Relaxed structures: I-42d ZnCN2(110) on R-3 Ba2BiSbO6(10-14)

3 cells of ZnCN2(110) on 2 of Ba2BiSbO6(10-14), with [1-1-3] along [3-2-1-1]; the film is strained by +4.5% and −1.3% in the plane and −3.7% along its normal. The learned potential PET-MAD placed the film on the substrate, for up to three pairs of terminations. DFT then relaxed up to 6 Å on each side of the interface, with the rest of the substrate held and the rest of the film rigid, and the same atoms of each slab alone.

The interface (24 Ba, 12 Bi, 36 C, 72 N, 72 O, 12 Sb and 36 Zn atoms), relaxed in r2SCAN+rVV10:
264
Lattice="6.0659 8.5422 0 -6.0659 8.5422 0 0 0 48" pbc="T T F"
O 0.736 4.128 6.732
O 0.736 12.67 6.732
O -1.693 8.415 6.755
O 4.372 8.415 6.755
Bi 2.575 4.116 7.598
Bi 2.575 12.658 7.598
Ba -0.309 1.985 7.723
Ba -0.309 10.528 7.723
Ba -0.364 6.211 7.761
Ba -0.364 14.753 7.761
O -3.215 6.398 8.004
O 2.851 6.399 8.004
Sb -3.14 8.392 7.982
Sb 2.926 8.392 7.982
O -3.366 10.375 7.975
O 2.7 10.375 7.975
O -5.016 8.336 8.555
O 1.05 8.336 8.555
O -1.263 3.992 9.274
O -1.263 12.534 9.274
O 1.66 4.204 9.579
O -2.112 8.436 9.64
O 3.954 8.436 9.64
O 1.66 12.746 9.579
O 0.227 2.135 10.842
Sb -0.008 4.117 10.761
Ba -3.036 6.146 10.825
O -0.201 6.109 10.77
Ba 3.03 6.146 10.825
Bi -0.045 8.407 10.8
Ba -3.068 10.631 10.818
Ba 2.998 10.631 10.818
O 0.227 10.677 10.842
Sb -0.008 12.659 10.761
O -0.201 14.651 10.77
Bi -0.045 16.949 10.8
O -1.538 3.924 12.048
O -1.538 12.466 12.048
O 1.25 4.332 12.333
O -4.283 8.226 12.25
O 1.783 8.226 12.25
O 1.25 12.874 12.333
O -1.495 8.635 12.536
O 4.571 8.635 12.536
Ba 0 2.033 13.786
Ba 0 6.291 13.805
O -2.745 6.456 13.816
O 3.321 6.456 13.816
Sb -3.033 8.433 13.795
Sb 3.033 8.433 13.795
O -3.321 10.41 13.775
O 2.745 10.41 13.775
Ba 0 10.575 13.786
Bi -3.033 12.704 13.795
Bi 3.033 12.704 13.795
Ba 0 14.833 13.805
O -4.571 8.231 15.055
O 1.495 8.231 15.055
O -1.25 3.991 15.257
O -1.783 8.64 15.34
O 4.283 8.64 15.34
O -1.25 12.534 15.257
O 1.538 4.4 15.543
O 1.538 12.942 15.543
O 0.288 2.221 16.823
Sb 0 4.198 16.802
O -0.288 6.175 16.782
Ba -3.033 6.34 16.793
Ba 3.033 6.34 16.793
Bi 0 8.469 16.802
Ba -3.033 10.598 16.812
Ba 3.033 10.598 16.812
O 0.288 10.763 16.823
Sb 0 12.741 16.802
O -0.288 14.717 16.782
Bi 0 17.012 16.802
O -1.538 3.996 18.062
O -1.538 12.539 18.062
O 1.25 4.405 18.347
O -4.283 8.299 18.264
O 1.783 8.299 18.264
O 1.25 12.947 18.347
O -1.495 8.708 18.55
O 4.571 8.708 18.55
Ba 0.054 2.004 19.765
O -2.845 6.513 19.824
Ba -0.003 6.456 19.764
O 3.203 6.517 19.813
Sb -3.02 8.513 19.836
Sb 3.038 8.503 19.828
O -3.236 10.497 19.78
O 2.797 10.483 19.778
Ba 0.014 10.582 19.777
Bi -2.965 12.782 19.81
Bi 3.047 12.766 19.76
Ba -0.002 15.023 19.803
O -0.98 4.154 21.004
O -4.695 8.434 21
O 1.356 8.412 21.048
O -0.963 12.781 20.994
O -1.717 8.614 21.293
O 4.279 8.597 21.329
O 1.883 12.763 21.876
O 1.966 4.369 21.968
O 0.404 2.28 22.635
Sb 0.121 4.217 22.598
O 0.167 10.783 22.605
O 0.253 14.771 22.643
O 0.072 6.179 22.66
Ba 3.27 10.649 22.745
Sb 0.087 12.79 22.673
Ba -2.728 6.321 22.784
Ba 3.317 6.456 22.91
Bi 0.282 8.557 22.905
Ba -2.755 10.703 22.878
Bi -5.546 8.486 23.017
O -3.628 8.433 23.675
O -1.383 4.082 23.825
O 2.15 8.671 23.839
O -1.432 12.845 23.795
N 1.368 12.418 25.107
N 1.729 6.541 25.606
C 1.056 11.329 25.558
Zn -1.219 4.19 25.749
C 1.25 5.47 25.837
Zn 1.894 8.486 25.819
N -5.039 9.556 25.859
N 0.743 4.34 26.026
N -2.341 5.882 26.012
C -5.137 8.378 26.012
N 0.733 10.206 25.98
N 0.661 15.694 26.078
N 3.895 8.702 26.238
N -2.38 11.444 26.241
Zn 1.718 14.05 26.195
C -2.004 7.007 26.373
Zn 1.67 2.693 26.47
C 4.151 9.882 26.457
C -2.022 12.6 26.498
Zn 4.852 7.027 26.592
Zn -1.119 9.96 26.551
N -1.778 2.526 26.73
N -1.715 8.116 26.798
N -1.737 13.718 26.876
N 1.433 8.142 28.269
N 1.445 13.78 28.255
N 1.458 2.434 28.509
C 1.673 7.016 28.641
C 1.701 12.648 28.641
Zn 4.025 11.253 28.732
Zn -2.082 8.337 28.797
C -4.367 9.821 28.799
N 5.028 7.242 28.908
N -1.012 10.108 28.858
Zn -2.144 14.041 28.865
N 1.989 5.858 28.973
N -4.046 8.649 29.016
N 2.029 11.509 28.967
N -1.047 4.398 29.064
Zn 0.96 4.196 29.23
Zn 1.038 9.805 29.19
Zn 1.008 15.483 29.19
C 4.708 8.383 29.282
C -1.348 11.222 29.286
C -1.382 5.535 29.365
N -1.647 6.673 29.736
N 4.454 9.506 29.676
N -1.618 12.323 29.728
N 1.154 3.858 31.223
N 1.154 9.553 31.223
N 1.154 15.248 31.223
C 0.962 2.703 31.576
C 0.962 8.398 31.576
C 0.962 14.092 31.576
Zn -1.346 6.948 31.71
Zn 4.72 9.796 31.71
Zn -1.346 12.643 31.71
N 0.693 1.545 31.881
N 0.693 7.24 31.881
N 0.693 12.934 31.881
N 3.724 5.814 32.014
N -2.342 8.661 32.014
N 3.724 11.509 32.014
Zn 1.685 5.524 32.187
Zn -4.381 8.371 32.187
Zn 1.685 11.218 32.187
C -2.073 4.127 32.32
C 3.993 6.974 32.32
C -2.073 9.821 32.32
N -1.882 5.286 32.675
N 4.184 8.133 32.675
N -1.882 10.98 32.675
N 1.34 5.241 34.184
N -4.726 8.089 34.184
N 1.34 10.936 34.184
C 1.721 4.141 34.57
C -4.345 6.988 34.57
C 1.721 9.835 34.57
Zn -1.95 5.587 34.685
Zn 4.116 8.434 34.685
Zn -1.95 11.282 34.685
N -0.904 1.615 34.902
N 2.13 3.034 34.911
N -3.936 5.881 34.911
N -0.904 7.309 34.902
N 2.13 8.729 34.911
N -0.904 13.004 34.902
Zn 1.082 7.008 35.132
Zn -4.984 9.855 35.132
Zn 1.082 12.703 35.132
C -1.312 2.72 35.244
C -1.312 8.415 35.244
C -1.312 14.11 35.244
N -1.691 3.821 35.633
N 4.375 6.668 35.633
N -1.691 9.515 35.633
N 1.261 6.684 37.139
N -4.805 9.531 37.139
N 1.261 12.379 37.139
C 0.98 5.563 37.523
C -5.086 8.411 37.523
C 0.98 11.258 37.523
Zn -1.382 4.144 37.611
Zn 4.684 6.991 37.611
Zn -1.381 9.838 37.611
N 0.641 4.43 37.874
N -2.37 5.853 37.862
N 3.695 8.701 37.862
N 0.641 10.125 37.874
N -2.37 11.548 37.862
N 0.641 15.82 37.874
Zn 1.716 2.712 38.019
Zn 1.717 8.407 38.019
Zn 1.717 14.102 38.019
C -2.049 7.001 38.169
C 4.017 9.848 38.169
C -2.049 12.696 38.169
N -1.799 8.139 38.52
N 4.266 10.987 38.52
N -1.799 13.834 38.52
N 1.398 2.471 40.019
N 1.398 8.166 40.019
N 1.398 13.861 40.019
C 1.619 7.023 40.382
C -4.447 9.871 40.382
C 1.619 12.718 40.382
Zn 0.812 4.268 40.498
Zn 0.812 9.963 40.498
Zn 0.812 15.658 40.498
Zn -2.099 8.419 40.588
Zn 3.967 11.266 40.588
Zn -2.099 14.114 40.588
N 1.926 5.867 40.654
N -4.14 8.714 40.654
N 1.926 11.562 40.654
N -1.071 4.363 40.89
N 4.994 7.211 40.89
N -1.071 10.058 40.89
C -1.453 5.547 41.092
C 4.613 8.394 41.092
C -1.453 11.242 41.092
N -1.775 6.673 41.301
N 4.29 9.521 41.301
N -1.775 12.368 41.301

The strained slab of I-42d ZnCN2(110) alone (36 C, 72 N and 36 Zn atoms), relaxed in r2SCAN+rVV10:
144
Lattice="6.0659 8.5422 0 -6.0659 8.5422 0 0 0 28.8" pbc="T T F"
N 1.409 6.647 6.51
N -4.657 9.495 6.509
N 1.409 12.342 6.509
C 1.099 5.523 6.742
C -4.967 8.37 6.742
C 1.099 11.218 6.742
N 0.717 4.337 6.955
N 0.717 10.032 6.954
N 0.717 15.727 6.955
Zn 1.74 2.695 7.221
N -2.291 5.826 7.155
Zn 1.74 8.39 7.221
N 3.775 8.673 7.155
N -2.291 11.521 7.155
Zn 1.74 14.085 7.221
Zn -1.175 4.231 7.298
Zn 4.891 7.078 7.298
Zn -1.175 9.925 7.298
C -1.975 6.984 7.423
C 4.091 9.831 7.423
C -1.975 12.678 7.423
N -1.75 8.13 7.777
N 4.316 10.977 7.777
N -1.75 13.825 7.777
N 1.449 2.429 9.314
N 1.449 8.123 9.314
N 1.449 13.818 9.314
C 1.696 6.984 9.668
C -4.37 9.832 9.668
C 1.696 12.679 9.668
Zn -2.076 8.374 9.779
Zn 3.99 11.222 9.779
Zn -2.076 14.069 9.779
N -1.023 4.407 9.926
N 5.043 7.254 9.926
N -1.023 10.101 9.926
N 2.018 5.829 9.961
N -4.047 8.676 9.961
N 2.018 11.524 9.961
Zn 1.003 4.138 10.175
Zn 1.003 9.833 10.175
Zn 1.003 15.527 10.175
C -1.352 5.539 10.288
C 4.714 8.386 10.288
C -1.352 11.234 10.288
N -1.614 6.664 10.686
N 4.452 9.512 10.686
N -1.614 12.359 10.686
N 1.167 3.851 12.194
N 1.167 9.546 12.194
N 1.167 15.241 12.194
C 0.976 2.696 12.546
C 0.976 8.391 12.546
C 0.976 14.086 12.546
Zn -1.333 6.942 12.68
Zn 4.733 9.789 12.68
Zn -1.333 12.637 12.68
N 0.707 1.538 12.851
N 0.706 7.233 12.851
N 0.706 12.928 12.851
N 3.737 5.807 12.984
N -2.329 8.654 12.984
N 3.737 11.502 12.984
Zn 1.698 5.517 13.157
Zn -4.368 8.364 13.157
Zn 1.698 11.212 13.157
C -2.06 4.12 13.291
C 4.006 6.967 13.291
C -2.06 9.815 13.291
N -1.869 5.279 13.645
N 4.197 8.126 13.645
N -1.869 10.974 13.645
N 1.354 5.235 15.154
N -4.712 8.082 15.154
N 1.354 10.93 15.154
C 1.734 4.134 15.54
C -4.332 6.981 15.54
C 1.734 9.829 15.54
Zn -1.937 5.58 15.656
Zn 4.129 8.428 15.656
Zn -1.937 11.275 15.656
N -0.891 1.608 15.872
N 2.143 3.027 15.882
N -3.923 5.875 15.882
N -0.891 7.303 15.872
N 2.143 8.722 15.882
N -0.891 12.998 15.872
Zn 1.096 7.001 16.102
Zn -4.97 9.849 16.102
Zn 1.096 12.696 16.102
C -1.299 2.713 16.215
C -1.299 8.408 16.215
C -1.299 14.103 16.215
N -1.678 3.814 16.603
N 4.388 6.661 16.603
N -1.678 9.509 16.603
N 1.274 6.677 18.109
N -4.792 9.525 18.109
N 1.274 12.372 18.109
C 0.994 5.557 18.493
C -5.072 8.404 18.493
C 0.994 11.251 18.493
Zn -1.368 4.137 18.581
Zn 4.698 6.984 18.581
Zn -1.368 9.832 18.581
N 0.654 4.424 18.844
N -2.357 5.847 18.833
N 3.709 8.694 18.833
N 0.654 10.118 18.844
N -2.357 11.541 18.833
N 0.654 15.813 18.844
Zn 1.73 2.705 18.989
Zn 1.73 8.4 18.989
Zn 1.73 14.095 18.989
C -2.036 6.994 19.14
C 4.03 9.841 19.14
C -2.036 12.689 19.14
N -1.786 8.133 19.49
N 4.28 10.98 19.49
N -1.786 13.827 19.49
N 1.411 2.464 20.989
N 1.411 8.159 20.989
N 1.411 13.854 20.989
C 1.633 7.017 21.353
C -4.433 9.864 21.353
C 1.633 12.711 21.353
Zn 0.825 4.261 21.468
Zn 0.825 9.956 21.468
Zn 0.825 15.651 21.468
N 1.939 5.86 21.624
Zn -2.086 8.412 21.558
N -4.127 8.708 21.624
Zn 3.98 11.259 21.558
N 1.939 11.555 21.624
Zn -2.086 14.107 21.558
N -1.058 4.357 21.86
N 5.008 7.204 21.86
N -1.058 10.051 21.86
C -1.44 5.54 22.062
C 4.626 8.387 22.062
C -1.44 11.235 22.062
N -1.762 6.667 22.272
N 4.304 9.514 22.272
N -1.762 12.361 22.272

The interface (24 Ba, 12 Bi, 36 C, 72 N, 72 O, 12 Sb and 36 Zn atoms), relaxed in r2SCAN+rVV10:
264
Lattice="6.0659 8.5422 0 -6.0659 8.5422 0 0 0 48" pbc="T T F"
O -0.67 4.119 6.733
O -0.67 12.661 6.733
O -4.371 8.339 6.777
O 1.695 8.339 6.777
Bi -2.518 4.129 7.575
Bi -2.518 12.672 7.575
Ba 0.396 2.036 7.816
Ba 0.324 6.268 7.818
Ba 0.396 10.578 7.816
Ba 0.323 14.81 7.818
O -2.634 6.407 7.999
O 3.432 6.407 7.999
Sb -2.91 8.389 7.992
Sb 3.156 8.389 7.992
O -2.873 10.387 8.007
O 3.193 10.387 8.007
O -1.05 8.485 8.608
O 5.016 8.485 8.608
O -1.553 4.008 9.493
O 1.39 4.275 9.501
O -1.553 12.55 9.493
O 1.39 12.817 9.501
O -3.967 8.314 9.628
O 2.099 8.314 9.628
Sb -0.019 4.146 10.844
Ba -3.019 6.1 10.848
Ba 3.047 6.1 10.848
Ba -3.025 10.616 10.847
Ba 3.041 10.616 10.847
Sb -0.019 12.688 10.844
O 0.227 2.156 10.866
O -0.244 6.135 10.886
Bi 0.089 8.407 10.876
O 0.227 10.699 10.866
O -0.244 14.678 10.886
Bi 0.089 16.949 10.876
O -1.538 3.924 12.129
O -1.538 12.466 12.129
O -4.283 8.226 12.331
O 1.783 8.226 12.331
O 1.25 4.332 12.414
O 1.25 12.874 12.414
O -1.495 8.635 12.617
O 4.571 8.635 12.617
Ba 0 2.033 13.867
Ba 0 6.291 13.886
O -2.745 6.456 13.897
O 3.321 6.456 13.897
Sb -3.033 8.433 13.876
Sb 3.033 8.433 13.876
O -3.321 10.41 13.856
O 2.745 10.41 13.856
Ba 0 10.575 13.867
Bi -3.033 12.704 13.876
Bi 3.033 12.704 13.876
Ba 0 14.833 13.886
O -4.571 8.231 15.136
O 1.495 8.231 15.136
O -1.25 3.991 15.338
O -1.25 12.534 15.338
O -1.783 8.64 15.421
O 4.283 8.64 15.421
O 1.538 4.4 15.624
O 1.538 12.942 15.624
O 0.288 2.221 16.904
Sb 0 4.198 16.883
O -0.288 6.175 16.863
Ba -3.033 6.34 16.874
Ba 3.033 6.34 16.874
Bi 0 8.469 16.883
Ba -3.033 10.598 16.893
Ba 3.033 10.598 16.893
O 0.288 10.763 16.904
Sb 0 12.741 16.883
O -0.288 14.717 16.863
Bi 0 17.012 16.883
O -1.538 3.996 18.143
O -1.538 12.539 18.143
O -4.283 8.299 18.345
O 1.783 8.299 18.345
O 1.25 4.405 18.428
O 1.25 12.947 18.428
O -1.495 8.708 18.631
O 4.571 8.708 18.631
Bi 2.942 4.219 19.831
O 3.261 6.475 19.84
O -3.264 10.503 19.843
Ba -0.043 2.02 19.904
O -2.821 6.532 19.925
Ba -0.035 6.526 19.902
Sb -3.022 8.518 19.899
Sb 3.05 8.465 19.898
O 2.854 10.46 19.949
Bi 2.925 12.779 19.906
Ba -0.01 10.606 19.975
Ba -0.002 15.008 19.951
O 1.047 4.285 21.198
O 1.634 8.335 21.231
O -4.461 8.439 21.234
O 1.028 12.848 21.242
O 4.552 8.492 21.301
O -1.52 8.704 21.281
O -1.961 4.236 21.913
O -1.754 12.746 22.251
O -0.325 2.276 22.644
O -0.292 6.24 22.631
Sb -0.197 4.26 22.715
Ba 2.663 6.234 22.833
Ba -3.237 6.498 22.839
Ba 2.808 10.512 22.843
Ba -3.405 10.674 22.875
O 0.081 10.812 22.914
Sb 0.081 12.795 23.002
O 0.008 14.779 22.965
Bi 5.647 8.456 23.141
Bi -0.455 8.56 23.182
O 1.876 12.77 23.89
O 1.202 4.173 24.02
O 3.718 8.238 23.999
O -2.325 8.696 23.979
N -0.518 12.906 25.256
N -1.185 4.791 25.401
N 0.172 1.473 25.565
Zn -3.208 4.582 25.571
C -0.751 5.97 25.559
N -0.322 7.083 25.657
C -0.659 11.767 25.706
Zn 0.345 3.415 25.794
Zn 3.405 7.771 25.897
C -0.25 0.445 26.029
N -3.995 6.425 25.953
N -0.88 10.627 26.099
N 2.02 9.216 26.164
Zn 0.073 14.603 26.268
N 2.355 3.59 26.362
C -3.611 7.505 26.409
N 5.344 7.893 26.405
Zn 0.046 8.838 26.413
C 2.327 10.378 26.427
C 2.658 4.775 26.46
N 2.866 5.972 26.649
Zn -2.797 10.428 26.657
N 2.599 11.53 26.728
N -3.301 8.568 26.918
N -0.122 3.048 28.2
N -0.136 14.342 28.301
N -0.178 8.652 28.405
C 0.128 1.934 28.614
Zn 2.496 6.154 28.694
C 0.131 7.509 28.711
Zn 2.498 11.821 28.742
C 0.139 13.208 28.668
N 0.5 6.359 28.928
Zn -3.705 8.903 28.898
N -2.583 10.671 28.89
N 0.44 0.792 28.995
N -2.562 4.973 28.994
N 3.483 7.833 29.049
N 0.483 12.066 28.966
Zn -0.559 16.136 29.128
Zn -0.548 4.68 29.18
Zn -0.547 10.401 29.234
C -2.912 6.095 29.341
C 3.159 8.98 29.337
C -2.898 11.819 29.256
N 2.928 4.405 29.64
N -3.198 7.215 29.745
N 2.908 10.127 29.689
N -0.369 4.439 31.203
N -0.369 10.133 31.203
N -0.369 15.828 31.203
C -0.56 3.283 31.556
C -0.561 8.978 31.556
C -0.56 14.673 31.556
Zn 3.197 4.682 31.69
Zn -2.869 7.529 31.69
Zn 3.197 10.376 31.69
N -0.83 2.125 31.861
N -0.83 7.82 31.861
N -0.83 13.515 31.861
N 2.201 6.394 31.994
N -3.865 9.242 31.994
N 2.201 12.089 31.994
Zn 0.162 0.409 32.167
Zn 0.162 6.104 32.167
Zn 0.162 11.799 32.167
C 2.47 7.555 32.3
C -3.596 10.402 32.3
C 2.47 13.249 32.3
N -3.405 5.866 32.655
N 2.661 8.714 32.655
N -3.405 11.561 32.655
N -0.183 5.822 34.164
N 5.883 8.669 34.164
N -0.183 11.517 34.164
C 0.198 4.721 34.55
C 0.198 10.416 34.55
C 0.198 16.111 34.55
Zn -3.473 6.167 34.666
Zn 2.593 9.015 34.666
Zn -3.473 11.862 34.666
N 0.607 3.614 34.892
N -2.427 7.89 34.882
N 0.607 9.309 34.892
N 3.639 10.737 34.882
N -2.427 13.585 34.882
N 0.607 15.004 34.892
Zn -0.441 1.894 35.112
Zn -0.441 7.588 35.112
Zn -0.441 13.283 35.112
C 3.231 6.148 35.224
C -2.835 8.996 35.224
C 3.231 11.843 35.224
N 2.852 7.249 35.613
N -3.214 10.096 35.613
N 2.852 12.943 35.613
N -0.262 1.57 37.119
N -0.262 7.265 37.119
N -0.262 12.959 37.119
C -0.543 6.144 37.503
C 5.523 8.991 37.503
C -0.543 11.839 37.503
Zn -2.904 4.724 37.591
Zn 3.162 7.571 37.591
Zn -2.904 10.419 37.591
N 2.173 3.587 37.843
N -3.893 6.434 37.843
N 2.173 9.281 37.843
N -0.882 5.011 37.854
N 5.184 7.858 37.854
N -0.882 10.706 37.854
Zn 0.194 3.292 37.999
Zn 0.194 8.987 37.999
Zn 0.194 14.682 37.999
C 2.494 4.734 38.15
C -3.572 7.581 38.15
C 2.494 10.429 38.15
N 2.744 5.872 38.5
N -3.322 8.72 38.5
N 2.744 11.567 38.5
N -0.125 3.051 39.999
N -0.125 8.746 39.999
N -0.125 14.441 39.999
C 0.097 1.909 40.362
C 0.097 7.604 40.362
C 0.097 13.299 40.362
Zn -0.711 4.849 40.478
Zn 5.355 7.696 40.478
Zn -0.711 10.544 40.478
N 0.403 0.753 40.634
Zn 2.444 6.152 40.568
N 0.403 6.447 40.634
Zn -3.622 8.999 40.568
Zn 2.444 11.847 40.568
N 0.403 12.142 40.634
N -2.594 4.944 40.87
N 3.471 7.791 40.87
N -2.594 10.639 40.87
C -2.976 6.127 41.072
C 3.09 8.975 41.072
C -2.976 11.822 41.072
N 2.768 4.407 41.282
N -3.298 7.254 41.282
N 2.768 10.101 41.282
